Relaxed structures from a DFT study of these cases:
- RuO4 adsorbed on a full inhibitor layer of trimethoxy(propyl)silane (bound by Si(nPr)(OMe)3 → SiC6H15O3* + ½ H2; 1.9 per nm²) on bare Ru(0001)
- the reaction RuO4 → RuO3* + O* at a full inhibitor layer of trimethoxy(propyl)silane (bound by Si(nPr)(OMe)3 → SiC6H15O3* + ½ H2; 1.9 per nm²) on bare Ru(0001)
- RuO4 adsorbed on a full inhibitor layer of trimethoxy(propyl)silane (bound by Si(nPr)(OMe)3 → SiC6H15O3* + ½ H2; 1.9 per nm²), less one molecule per cell, on bare Ru(0001)
- the reaction RuO4 → RuO3* + O* at a full inhibitor layer of trimethoxy(propyl)silane (bound by Si(nPr)(OMe)3 → SiC6H15O3* + ½ H2; 1.9 per nm²), less one molecule per cell, on bare Ru(0001)

They can include metastable forms and reference structures, such as a clean host or a free molecule. Learned potentials proposed many of the starting structures, and made any amorphous part.

A slab (C18H45O13Ru101Si3), relaxed in r2SCAN+rVV10 with the first 50 atoms held:
180
Lattice="13.485 0 0 -6.7425 11.6784 0 0 0 25" pbc="T T F"
Ru 0 1.557 6
Ru 2.697 1.557 6
Ru 5.394 1.557 6
Ru 8.091 1.557 6
Ru 10.788 1.557 6
Ru -1.349 3.893 6
Ru 1.348 3.893 6
Ru 4.045 3.893 6
Ru 6.742 3.893 6
Ru 9.439 3.893 6
Ru -2.697 6.229 6
Ru 0 6.229 6
Ru 2.697 6.229 6
Ru 5.394 6.229 6
Ru 8.091 6.229 6
Ru -4.046 8.564 6
Ru -1.349 8.564 6
Ru 1.348 8.564 6
Ru 4.045 8.564 6
Ru 6.742 8.564 6
Ru -5.394 10.9 6
Ru -2.697 10.9 6
Ru 0 10.9 6
Ru 2.697 10.9 6
Ru 5.394 10.9 6
Ru 1.348 0.779 8.126
Ru 4.045 0.779 8.126
Ru 6.742 0.779 8.126
Ru 9.439 0.779 8.126
Ru 12.136 0.779 8.126
Ru 0 3.114 8.126
Ru 2.697 3.114 8.126
Ru 5.394 3.114 8.126
Ru 8.091 3.114 8.126
Ru 10.788 3.114 8.126
Ru -1.349 5.45 8.126
Ru 1.348 5.45 8.126
Ru 4.045 5.45 8.126
Ru 6.742 5.45 8.126
Ru 9.439 5.45 8.126
Ru -2.697 7.786 8.126
Ru 0 7.786 8.126
Ru 2.697 7.786 8.126
Ru 5.394 7.786 8.126
Ru 8.091 7.786 8.126
Ru -4.046 10.121 8.126
Ru -1.349 10.121 8.126
Ru 1.348 10.121 8.126
Ru 4.045 10.121 8.126
Ru 6.742 10.121 8.126
Ru 2.685 1.562 10.221
Ru 4.03 3.894 10.227
Ru 6.746 3.888 10.249
Ru -2.694 6.224 10.245
Ru -0.005 6.233 10.248
Ru 5.383 6.227 10.248
Ru 8.095 6.243 10.25
Ru -1.344 8.573 10.249
Ru -2.687 10.894 10.249
Ru -0.001 10.903 10.248
Ru 5.387 10.902 10.245
Ru 0.003 1.548 10.257
Ru 5.41 1.548 10.268
Ru 8.091 1.545 10.262
Ru 10.789 1.558 10.256
Ru -1.349 3.896 10.252
Ru 1.346 3.895 10.275
Ru 9.438 3.893 10.257
Ru 2.7 6.228 10.265
Ru -4.056 8.557 10.266
Ru 1.348 8.564 10.259
Ru 4.042 8.568 10.252
Ru 6.747 8.562 10.258
Ru -5.395 10.897 10.273
Ru 2.692 10.901 10.264
Ru 1.348 0.782 12.301
Ru 4.063 0.753 12.299
Ru 9.487 0.789 12.339
Ru 12.144 0.774 12.265
Ru -0.028 3.1 12.335
Ru 5.375 3.135 12.288
Ru 8.098 3.138 12.296
Ru 10.78 3.117 12.277
Ru 4.041 5.447 12.311
Ru 9.428 5.432 12.275
Ru -1.374 5.466 12.346
Ru 1.334 5.494 12.331
Ru 6.761 5.453 12.275
Ru -2.673 7.784 12.288
Ru -0.008 7.808 12.276
Ru 2.719 7.802 12.285
Ru 5.347 7.777 12.282
Ru -4.029 10.087 12.328
Ru -1.351 10.143 12.28
Ru 1.332 10.11 12.343
Ru 4.046 10.106 12.278
Ru 6.705 10.137 12.334
Ru 6.735 0.826 12.383
Ru 2.691 3.116 12.369
Ru 8.064 7.751 12.365
O 2.8 1.512 13.768
O 4.048 3.749 13.819
H 7.991 3.075 14.417
H -2.614 7.414 14.396
C 6.81 1.234 14.531
C -1.558 5.502 14.498
H 6.622 5.78 14.473
H 5.716 7.295 14.485
C 7.883 7.544 14.548
O -4.103 10.013 14.54
O 9.594 0.699 14.629
O -0.036 3.146 14.582
H 6.256 3.33 14.574
O 1.256 5.563 14.569
O 6.739 10.179 14.584
O 1.192 10.266 14.585
H 11.08 2.095 14.715
H -2.406 4.841 14.741
H 2.741 6.951 14.743
H -0.55 1.184 14.838
H 4.845 10.93 14.807
H 5.844 0.914 14.925
C 7.069 2.692 14.935
C 6.607 6.801 14.93
H 8.753 6.956 14.868
C -1.855 6.893 15.045
H -0.964 7.532 14.978
H 1.048 8.279 14.977
H -2.61 11.356 14.951
Si 8.106 0.145 15.142
Si 8.023 9.261 15.132
Si -0.05 4.711 15.175
H -2.18 9.652 15.222
Ru 3.461 2.534 15.316
C 2.372 6.089 15.305
H 2.657 8.974 15.272
C -2.967 10.404 15.33
C 10.295 1.711 15.37
C 0.021 1.947 15.37
H 3.163 5.35 15.375
C 1.582 9.141 15.375
H 5.057 9.288 15.444
C 5.527 10.271 15.35
H 1.048 1.607 15.475
H 9.638 2.535 15.642
O 2.295 3.518 16.142
H 10.725 1.267 16.269
H 2.045 6.386 16.304
H 5.755 10.676 16.338
O 4.383 1.563 16.383
H -0.413 2.133 16.354
C 7.235 3.018 16.425
C 6.322 6.614 16.421
H 1.325 9.303 16.422
H -3.263 10.524 16.373
H 7.476 4.076 16.543
H -3.316 6.305 16.533
C -2.413 6.92 16.466
H 5.466 5.95 16.573
O -5.511 9.601 16.733
O 8.312 0.009 16.766
O -0.151 4.771 16.789
H -2.667 7.937 16.773
H 8.021 2.437 16.907
H 6.298 2.817 16.946
H 7.182 6.174 16.93
H 6.106 7.572 16.902
H -1.685 6.514 17.168
H 6.302 0.324 17.275
H 8.613 7.843 17.654
C 0.485 11.588 17.685
C -5.074 8.892 17.874
H 0.695 3.335 18.027
C 0.526 4.411 17.979
H 1.497 4.9 18.045
H 0.32 10.541 17.958
H -4.163 9.35 18.27
H 7.489 0.465 18.587
H 7.634 8.947 18.64
H -0.103 4.724 18.814

A slab (C18H45O13Ru101Si3, net moment 1 μB), relaxed in r2SCAN+rVV10 with the first 50 atoms held:
180
Lattice="13.485 0 0 -6.7425 11.6784 0 0 0 25" pbc="T T F"
Ru 0 1.557 6
Ru 2.697 1.557 6
Ru 5.394 1.557 6
Ru 8.091 1.557 6
Ru 10.788 1.557 6
Ru -1.349 3.893 6
Ru 1.348 3.893 6
Ru 4.045 3.893 6
Ru 6.742 3.893 6
Ru 9.439 3.893 6
Ru -2.697 6.229 6
Ru 0 6.229 6
Ru 2.697 6.229 6
Ru 5.394 6.229 6
Ru 8.091 6.229 6
Ru -4.046 8.564 6
Ru -1.349 8.564 6
Ru 1.348 8.564 6
Ru 4.045 8.564 6
Ru 6.742 8.564 6
Ru -5.394 10.9 6
Ru -2.697 10.9 6
Ru 0 10.9 6
Ru 2.697 10.9 6
Ru 5.394 10.9 6
Ru 1.348 0.779 8.126
Ru 4.045 0.779 8.126
Ru 6.742 0.779 8.126
Ru 9.439 0.779 8.126
Ru 12.136 0.779 8.126
Ru 0 3.114 8.126
Ru 2.697 3.114 8.126
Ru 5.394 3.114 8.126
Ru 8.091 3.114 8.126
Ru 10.788 3.114 8.126
Ru -1.349 5.45 8.126
Ru 1.348 5.45 8.126
Ru 4.045 5.45 8.126
Ru 6.742 5.45 8.126
Ru 9.439 5.45 8.126
Ru -2.697 7.786 8.126
Ru 0 7.786 8.126
Ru 2.697 7.786 8.126
Ru 5.394 7.786 8.126
Ru 8.091 7.786 8.126
Ru -4.046 10.121 8.126
Ru -1.349 10.121 8.126
Ru 1.348 10.121 8.126
Ru 4.045 10.121 8.126
Ru 6.742 10.121 8.126
Ru 2.691 1.555 10.22
Ru 4.04 3.897 10.225
Ru -2.693 6.224 10.249
Ru -0.009 6.232 10.249
Ru 5.384 6.228 10.249
Ru 8.098 6.242 10.247
Ru -1.344 8.572 10.248
Ru 4.044 8.567 10.249
Ru -0.002 10.906 10.249
Ru 5.391 10.902 10.246
Ru 0.002 1.546 10.25
Ru 8.09 1.543 10.261
Ru 5.407 1.55 10.276
Ru 10.79 1.558 10.256
Ru -1.352 3.896 10.251
Ru 1.34 3.902 10.271
Ru 6.741 3.886 10.263
Ru 9.44 3.892 10.259
Ru 2.699 6.232 10.26
Ru -4.054 8.561 10.262
Ru 1.347 8.56 10.253
Ru 6.749 8.562 10.253
Ru -5.395 10.9 10.274
Ru -2.691 10.905 10.263
Ru 2.691 10.898 10.263
Ru 1.354 0.791 12.307
Ru 9.493 0.767 12.334
Ru 12.154 0.77 12.264
Ru -0.031 3.095 12.329
Ru 2.656 3.113 12.33
Ru 5.407 3.125 12.325
Ru 8.096 3.126 12.308
Ru 10.782 3.113 12.278
Ru 9.433 5.433 12.274
Ru 1.332 5.489 12.331
Ru 4.039 5.492 12.326
Ru 6.768 5.464 12.287
Ru -2.668 7.788 12.284
Ru -0.011 7.8 12.274
Ru 2.73 7.789 12.281
Ru 5.347 7.768 12.28
Ru -4.032 10.089 12.334
Ru -1.351 10.145 12.283
Ru 1.332 10.094 12.333
Ru 4.05 10.102 12.275
Ru 6.711 10.13 12.337
Ru 4.078 0.749 12.353
Ru 6.731 0.82 12.389
Ru -1.376 5.46 12.36
Ru 8.075 7.754 12.355
O 4.008 3.889 13.634
O 2.753 1.58 13.699
H 8.242 2.911 14.291
C 6.877 1.206 14.544
C -1.574 5.485 14.528
H 6.732 5.724 14.45
H -2.576 7.416 14.473
C 7.956 7.522 14.53
O -4.083 10.021 14.54
O 9.601 0.55 14.595
O -0.021 3.102 14.573
H 6.519 3.338 14.584
O 1.278 5.48 14.581
H 5.798 7.217 14.562
O 6.748 10.121 14.586
O 1.173 10.167 14.563
H 0.082 1.068 14.834
H -2.437 4.842 14.765
H 2.964 6.615 14.847
H 8.852 6.962 14.833
H 1.145 8.153 14.849
H 4.77 10.621 14.751
H 5.874 1.03 14.949
H 11.488 1.235 14.876
C 7.31 2.639 14.876
C 6.718 6.733 14.944
H -0.911 7.491 15.001
H -2.512 11.262 14.982
Si 8.112 0.038 15.137
Si -0.071 4.668 15.141
C -1.817 6.878 15.096
Si 8.059 9.239 15.136
H 10.233 2.437 15.207
H -2.167 9.518 15.152
C 10.506 1.384 15.319
Ru 3.772 2.546 15.315
H 2.691 8.923 15.255
C 1.604 9.025 15.314
C -2.905 10.307 15.318
C 0.236 1.968 15.432
C 2.357 5.922 15.434
C 5.548 10.173 15.375
H 2.981 5.082 15.736
H 5.231 9.17 15.669
H 1.263 1.972 15.789
O 4.644 3.744 16.197
H -0.458 1.994 16.274
C 7.659 2.982 16.328
H 1.939 6.425 16.309
H 5.724 10.781 16.264
H 10.51 1.1 16.374
O 3.255 1.29 16.374
H 8.037 4.006 16.381
C 6.534 6.476 16.439
H 1.289 9.12 16.354
H -3.177 10.399 16.369
C -2.311 6.889 16.54
H 5.731 5.756 16.611
H -3.242 6.322 16.63
O -5.499 9.562 16.733
H 8.411 2.32 16.756
O 0.013 4.626 16.768
O 1.58 11.541 16.756
H 6.751 2.934 16.932
H 7.45 6.068 16.875
H -2.496 7.907 16.891
H 6.306 7.407 16.965
H 1.848 3.667 17.153
H -1.577 6.421 17.198
H 6.427 0.506 17.367
C 0.979 4.083 17.668
H 8.711 7.862 17.696
H 0.076 10.489 17.735
C 0.486 11.503 17.667
C -5.003 8.912 17.884
H -4.098 9.417 18.236
H 0.509 3.292 18.255
H 1.313 4.874 18.343
H 7.594 0.119 18.651
H 7.727 8.97 18.67

A slab (C18H45O13Ru101Si3), relaxed in r2SCAN+rVV10 with the first 50 atoms held:
180
Lattice="13.485 0 0 -6.7425 11.6784 0 0 0 25" pbc="T T F"
Ru 0 1.557 6
Ru 2.697 1.557 6
Ru 5.394 1.557 6
Ru 8.091 1.557 6
Ru 10.788 1.557 6
Ru -1.349 3.893 6
Ru 1.348 3.893 6
Ru 4.045 3.893 6
Ru 6.742 3.893 6
Ru 9.439 3.893 6
Ru -2.697 6.229 6
Ru 0 6.229 6
Ru 2.697 6.229 6
Ru 5.394 6.229 6
Ru 8.091 6.229 6
Ru -4.046 8.564 6
Ru -1.349 8.564 6
Ru 1.348 8.564 6
Ru 4.045 8.564 6
Ru 6.742 8.564 6
Ru -5.394 10.9 6
Ru -2.697 10.9 6
Ru 0 10.9 6
Ru 2.697 10.9 6
Ru 5.394 10.9 6
Ru 1.348 0.779 8.126
Ru 4.045 0.779 8.126
Ru 6.742 0.779 8.126
Ru 9.439 0.779 8.126
Ru 12.136 0.779 8.126
Ru 0 3.114 8.126
Ru 2.697 3.114 8.126
Ru 5.394 3.114 8.126
Ru 8.091 3.114 8.126
Ru 10.788 3.114 8.126
Ru -1.349 5.45 8.126
Ru 1.348 5.45 8.126
Ru 4.045 5.45 8.126
Ru 6.742 5.45 8.126
Ru 9.439 5.45 8.126
Ru -2.697 7.786 8.126
Ru 0 7.786 8.126
Ru 2.697 7.786 8.126
Ru 5.394 7.786 8.126
Ru 8.091 7.786 8.126
Ru -4.046 10.121 8.126
Ru -1.349 10.121 8.126
Ru 1.348 10.121 8.126
Ru 4.045 10.121 8.126
Ru 6.742 10.121 8.126
Ru 5.404 1.548 10.245
Ru 2.691 1.555 10.227
Ru 10.784 1.558 10.248
Ru 1.342 3.911 10.244
Ru -2.697 6.225 10.246
Ru -0.011 6.228 10.246
Ru 2.662 6.234 10.225
Ru 5.428 6.238 10.212
Ru -1.342 8.573 10.246
Ru 4.048 8.57 10.229
Ru -2.693 10.893 10.237
Ru 5.396 10.908 10.245
Ru 0.006 1.563 10.253
Ru 8.078 1.557 10.269
Ru -1.351 3.896 10.253
Ru 4.043 3.876 10.253
Ru 6.736 3.896 10.255
Ru 9.443 3.899 10.262
Ru 8.091 6.242 10.274
Ru -4.063 8.574 10.28
Ru 1.337 8.566 10.254
Ru 6.757 8.571 10.261
Ru -5.388 10.898 10.268
Ru 0.004 10.912 10.262
Ru 2.688 10.902 10.254
Ru 4.049 5.617 12.242
Ru 1.31 0.791 12.283
Ru 4.037 0.844 12.272
Ru 9.467 0.779 12.339
Ru 12.141 0.782 12.258
Ru -0.028 3.107 12.332
Ru 8.116 3.12 12.298
Ru 10.765 3.11 12.28
Ru 1.409 5.412 12.348
Ru 6.694 5.375 12.35
Ru 9.429 5.429 12.299
Ru -2.677 7.81 12.279
Ru 0.001 7.779 12.277
Ru 2.711 7.797 12.268
Ru 5.381 7.801 12.266
Ru -1.349 10.128 12.27
Ru 1.349 10.077 12.329
Ru 4.066 10.113 12.253
Ru 6.711 10.143 12.346
Ru -4.017 10.165 12.346
Ru 6.759 0.772 12.405
Ru -1.393 5.461 12.359
Ru 8.092 7.776 12.394
Ru 2.649 3.118 12.452
Ru 5.399 3.125 12.46
O 3.988 2.237 13.705
O 2.235 4.412 14.009
O 5.785 4.374 14.019
H -2.207 7.77 14.337
Ru 4.012 4.985 14.518
C -1.705 5.646 14.506
H 2.973 8.403 14.538
O 9.581 0.547 14.572
C 6.679 0.56 14.604
O -0.121 3.133 14.583
H -0.507 7.448 14.645
C 8.26 7.657 14.603
O 1.501 9.881 14.553
O 6.674 10.116 14.606
O -4.137 10.284 14.604
H -2.758 5.361 14.695
H 4.646 10.383 14.741
H -0.856 11.481 14.7
H 3.601 0.403 14.826
H 0.398 1.149 14.78
H 7.94 3.036 14.769
H -4.184 7.371 14.81
H 7.589 5.639 14.852
H 6.294 6.803 14.908
C -1.52 7.106 14.923
H 11.53 1.064 14.958
H 10.351 2.381 15.118
Si 1.48 11.446 15.124
H 1.687 2.319 15.196
H 5.482 2.279 15.182
C 7.322 6.627 15.24
C 2.155 8.763 15.183
Si 8.068 9.374 15.16
C 10.529 1.323 15.314
C 0.619 2.106 15.27
H 1.437 7.956 15.327
H 5.211 8.802 15.338
C 5.436 9.872 15.301
C -3.499 11.263 15.447
C 6.36 1.745 15.537
Si -0.69 4.449 15.457
C 7.505 2.728 15.736
O 4.003 6.233 15.674
H -2.655 10.794 15.96
H 2.584 9.069 16.139
H 7.158 3.638 16.226
O 0.513 5.285 16.177
H -4.21 11.644 16.182
H 0.3 2.052 16.313
H 8.311 2.303 16.34
H 5.505 10.282 16.31
H 10.436 1.109 16.379
C -1.775 7.461 16.387
H 6.085 1.343 16.525
H -1.801 8.546 16.52
O -1.532 3.616 16.61
H 2.187 4.162 16.667
H -2.736 7.057 16.714
O 1.764 11.331 16.741
C 7.317 6.546 16.767
O -5.566 9.72 16.761
H 10.18 4.637 16.971
H -0.992 7.051 17.027
C 1.42 4.78 17.143
H 6.674 5.723 17.09
H 0.259 9.913 17.074
H 8.322 6.367 17.163
H 6.929 7.459 17.222
C 11.019 4.179 17.508
H 1.919 5.625 17.616
H -4.114 8.476 17.598
C 0.835 10.684 17.598
C -4.72 9.352 17.833
H 0.898 4.187 17.903
H 0.138 11.412 18.022
H 10.627 3.379 18.139
H -2.006 4.937 18.15
H -4.054 10.182 18.087
H 1.385 10.206 18.41
H 8.147 9.122 18.702

A slab (C18H45O13Ru101Si3, net moment 0.5 μB), relaxed in r2SCAN+rVV10 with the first 50 atoms held:
180
Lattice="13.485 0 0 -6.7425 11.6784 0 0 0 25" pbc="T T F"
Ru 0 1.557 6
Ru 2.697 1.557 6
Ru 5.394 1.557 6
Ru 8.091 1.557 6
Ru 10.788 1.557 6
Ru -1.349 3.893 6
Ru 1.348 3.893 6
Ru 4.045 3.893 6
Ru 6.742 3.893 6
Ru 9.439 3.893 6
Ru -2.697 6.229 6
Ru 0 6.229 6
Ru 2.697 6.229 6
Ru 5.394 6.229 6
Ru 8.091 6.229 6
Ru -4.046 8.564 6
Ru -1.349 8.564 6
Ru 1.348 8.564 6
Ru 4.045 8.564 6
Ru 6.742 8.564 6
Ru -5.394 10.9 6
Ru -2.697 10.9 6
Ru 0 10.9 6
Ru 2.697 10.9 6
Ru 5.394 10.9 6
Ru 1.348 0.779 8.126
Ru 4.045 0.779 8.126
Ru 6.742 0.779 8.126
Ru 9.439 0.779 8.126
Ru 12.136 0.779 8.126
Ru 0 3.114 8.126
Ru 2.697 3.114 8.126
Ru 5.394 3.114 8.126
Ru 8.091 3.114 8.126
Ru 10.788 3.114 8.126
Ru -1.349 5.45 8.126
Ru 1.348 5.45 8.126
Ru 4.045 5.45 8.126
Ru 6.742 5.45 8.126
Ru 9.439 5.45 8.126
Ru -2.697 7.786 8.126
Ru 0 7.786 8.126
Ru 2.697 7.786 8.126
Ru 5.394 7.786 8.126
Ru 8.091 7.786 8.126
Ru -4.046 10.121 8.126
Ru -1.349 10.121 8.126
Ru 1.348 10.121 8.126
Ru 4.045 10.121 8.126
Ru 6.742 10.121 8.126
Ru 5.405 1.55 10.246
Ru 2.69 1.556 10.228
Ru 10.784 1.558 10.248
Ru 1.343 3.91 10.242
Ru 4.044 3.87 10.247
Ru -2.697 6.225 10.247
Ru -0.011 6.229 10.247
Ru 2.657 6.237 10.223
Ru 5.432 6.241 10.211
Ru -1.342 8.573 10.247
Ru 4.048 8.568 10.231
Ru -2.693 10.893 10.24
Ru 5.395 10.907 10.245
Ru 0.006 1.563 10.254
Ru 8.078 1.557 10.27
Ru -1.351 3.895 10.253
Ru 6.737 3.896 10.252
Ru 9.443 3.899 10.262
Ru 8.092 6.243 10.275
Ru -4.063 8.574 10.281
Ru 1.338 8.566 10.258
Ru 6.757 8.571 10.264
Ru -5.388 10.898 10.27
Ru 0.005 10.912 10.264
Ru 2.688 10.901 10.255
Ru 4.047 5.596 12.218
Ru 1.309 0.791 12.283
Ru 4.036 0.849 12.272
Ru 9.468 0.779 12.337
Ru 12.142 0.781 12.257
Ru -0.027 3.106 12.333
Ru 8.114 3.121 12.298
Ru 10.766 3.11 12.279
Ru 1.41 5.413 12.344
Ru 6.689 5.379 12.345
Ru 9.43 5.429 12.299
Ru -2.677 7.81 12.28
Ru 0.002 7.779 12.28
Ru 2.711 7.793 12.269
Ru 5.383 7.797 12.268
Ru -1.349 10.128 12.272
Ru 1.35 10.078 12.332
Ru 4.067 10.111 12.255
Ru 6.713 10.142 12.346
Ru -4.018 10.167 12.346
Ru 6.761 0.775 12.406
Ru -1.393 5.459 12.357
Ru 8.093 7.775 12.396
Ru 2.651 3.124 12.456
Ru 5.398 3.129 12.464
O 3.989 2.238 13.707
O 2.239 4.433 14.008
O 5.777 4.398 14.016
H -2.205 7.766 14.333
Ru 4.01 5.005 14.542
C -1.705 5.641 14.503
C 6.684 0.576 14.606
O 9.588 0.554 14.564
O -0.113 3.133 14.583
H -0.505 7.442 14.649
C 8.264 7.659 14.604
H 2.967 8.417 14.557
O 1.497 9.895 14.563
O 6.678 10.117 14.606
O -4.133 10.287 14.605
H -2.757 5.355 14.693
H 4.652 10.391 14.743
H -0.851 11.498 14.706
H 3.613 0.401 14.828
H 0.421 1.152 14.777
H 7.937 3.063 14.759
H -4.181 7.37 14.811
H 11.54 1.07 14.936
H 7.583 5.644 14.856
H 6.296 6.814 14.918
C -1.52 7.1 14.921
H 10.364 2.389 15.101
Si 1.485 11.463 15.126
H 1.7 2.332 15.196
H 5.489 2.296 15.182
C 7.325 6.632 15.247
C 2.15 8.78 15.199
Si -5.412 9.376 15.161
C 10.542 1.331 15.298
C 0.634 2.11 15.269
H 1.43 7.975 15.345
H 5.212 8.809 15.342
C 5.441 9.878 15.303
C -3.492 11.264 15.45
C 6.369 1.765 15.535
Si -0.688 4.447 15.456
C 7.513 2.75 15.729
O 4 6.26 15.687
H -2.652 10.791 15.965
H 7.169 3.657 16.225
O 0.51 5.286 16.179
H 2.576 9.09 16.155
H -4.203 11.649 16.182
H 0.314 2.053 16.313
H 8.326 2.325 16.324
H 5.514 10.29 16.311
H 10.455 1.12 16.364
C -1.784 7.448 16.384
H 6.098 1.365 16.525
H -1.788 8.533 16.53
O -1.525 3.61 16.609
H 2.189 4.175 16.677
H -2.757 7.06 16.697
O 1.785 11.365 16.741
C 7.325 6.55 16.773
O -5.562 9.724 16.761
H 10.184 4.62 16.989
H -1.016 7.015 17.027
C 1.416 4.788 17.15
H 6.679 5.731 17.098
H 0.261 9.981 17.13
H 8.331 6.363 17.163
H 6.946 7.464 17.233
C 11.032 4.169 17.516
H 1.906 5.637 17.625
H -4.103 8.489 17.599
C 0.865 10.748 17.63
C -4.716 9.361 17.834
H 0.895 4.192 17.908
H -4.056 10.196 18.09
H 0.193 11.495 18.061
H 10.653 3.367 18.153
H -1.991 4.931 18.152
H 1.426 10.271 18.435
H 8.152 9.125 18.703

A slab (C12H30O10Ru101Si2), relaxed in r2SCAN+rVV10 with the first 50 atoms held:
155
Lattice="13.485 0 0 -6.7425 11.6784 0 0 0 25" pbc="T T F"
Ru 0 1.557 6
Ru 2.697 1.557 6
Ru 5.394 1.557 6
Ru 8.091 1.557 6
Ru 10.788 1.557 6
Ru -1.349 3.893 6
Ru 1.348 3.893 6
Ru 4.045 3.893 6
Ru 6.742 3.893 6
Ru 9.439 3.893 6
Ru -2.697 6.229 6
Ru 0 6.229 6
Ru 2.697 6.229 6
Ru 5.394 6.229 6
Ru 8.091 6.229 6
Ru -4.046 8.564 6
Ru -1.349 8.564 6
Ru 1.348 8.564 6
Ru 4.045 8.564 6
Ru 6.742 8.564 6
Ru -5.394 10.9 6
Ru -2.697 10.9 6
Ru 0 10.9 6
Ru 2.697 10.9 6
Ru 5.394 10.9 6
Ru 1.348 0.779 8.126
Ru 4.045 0.779 8.126
Ru 6.742 0.779 8.126
Ru 9.439 0.779 8.126
Ru 12.136 0.779 8.126
Ru 0 3.114 8.126
Ru 2.697 3.114 8.126
Ru 5.394 3.114 8.126
Ru 8.091 3.114 8.126
Ru 10.788 3.114 8.126
Ru -1.349 5.45 8.126
Ru 1.348 5.45 8.126
Ru 4.045 5.45 8.126
Ru 6.742 5.45 8.126
Ru 9.439 5.45 8.126
Ru -2.697 7.786 8.126
Ru 0 7.786 8.126
Ru 2.697 7.786 8.126
Ru 5.394 7.786 8.126
Ru 8.091 7.786 8.126
Ru -4.046 10.121 8.126
Ru -1.349 10.121 8.126
Ru 1.348 10.121 8.126
Ru 4.045 10.121 8.126
Ru 6.742 10.121 8.126
Ru 2.699 1.556 10.25
Ru 5.407 1.553 10.239
Ru -1.344 3.892 10.249
Ru 4.038 3.893 10.248
Ru 6.744 3.895 10.234
Ru -2.699 6.22 10.246
Ru 2.689 6.233 10.245
Ru 8.096 6.229 10.23
Ru -4.033 8.577 10.236
Ru -1.342 8.57 10.248
Ru 4.039 8.57 10.241
Ru 6.746 8.557 10.249
Ru 5.396 10.905 10.239
Ru -0.003 1.554 10.256
Ru 8.089 1.555 10.268
Ru 10.793 1.56 10.255
Ru 1.342 3.899 10.262
Ru 9.434 3.903 10.261
Ru -0.005 6.226 10.251
Ru 5.398 6.233 10.269
Ru 1.341 8.566 10.254
Ru -5.406 10.893 10.261
Ru -2.7 10.904 10.255
Ru 0.008 10.91 10.256
Ru 2.691 10.91 10.263
Ru 12.162 0.731 12.279
Ru 1.364 0.77 12.294
Ru 4.024 0.812 12.288
Ru 9.474 0.804 12.348
Ru 0 3.086 12.34
Ru 2.68 3.066 12.279
Ru 8.134 3.134 12.312
Ru 10.763 3.124 12.273
Ru 5.377 3.185 12.322
Ru 4.06 5.395 12.327
Ru -1.384 5.463 12.336
Ru 1.375 5.463 12.341
Ru 9.395 5.452 12.295
Ru -2.685 7.797 12.299
Ru -0.001 7.798 12.272
Ru 2.687 7.781 12.265
Ru -1.357 10.117 12.28
Ru 1.354 10.092 12.328
Ru 4.068 10.135 12.273
Ru -4.011 10.15 12.293
Ru 6.709 0.803 12.359
Ru 5.307 7.813 12.355
Ru 8.159 7.816 12.363
Ru 6.747 10.117 12.386
Ru 6.726 5.453 12.483
O 5.351 4.653 13.728
O 7.66 8.973 13.926
H -2.604 7.554 14.314
O 5.284 7.753 14.302
C 6.49 0.659 14.527
C -1.602 5.612 14.484
Ru 7.041 7.164 14.49
O 9.425 0.716 14.581
O -0.095 3.163 14.594
H 7.685 3.194 14.583
O 1.289 5.498 14.63
O 1.413 10.039 14.561
H -2.494 5.02 14.747
H 2.123 8.127 14.736
H -1.025 11.559 14.656
H -0.89 7.647 14.775
H 5.232 2.398 14.851
C -1.802 7.052 14.939
H 0.294 1.186 14.992
H 3.218 6.127 15.011
H 3.364 9.385 14.989
H 11.403 0.945 15.077
H 1.72 2.237 15.05
H 10.422 2.434 15.123
Si -0.126 4.761 15.111
Si 1.31 11.619 15.106
H 2.963 4.39 15.221
C 2.322 9.11 15.179
C 6.087 1.907 15.332
C 0.66 2.165 15.31
C 10.434 1.365 15.361
C 2.521 5.376 15.384
C 7.198 2.923 15.54
O 7.688 6.236 15.741
H 6.827 3.861 15.951
H 7.982 2.541 16.201
H 5.724 1.591 16.321
H 2.133 9.071 16.254
H 10.24 1.203 16.421
H 0.526 2.297 16.384
H 2.307 5.531 16.441
C -2.301 7.243 16.37
H -3.229 6.687 16.527
H -2.505 8.298 16.567
O 0.037 4.694 16.746
O 1.546 11.555 16.729
H -1.552 6.897 17.086
H -0.038 10.236 17.108
H -1.993 4.418 17.173
C -1.002 4.224 17.595
C 0.569 11.003 17.603
H -0.9 3.149 17.77
H 6.646 0.109 17.972
H 1.083 10.548 18.45
H -0.926 4.74 18.552
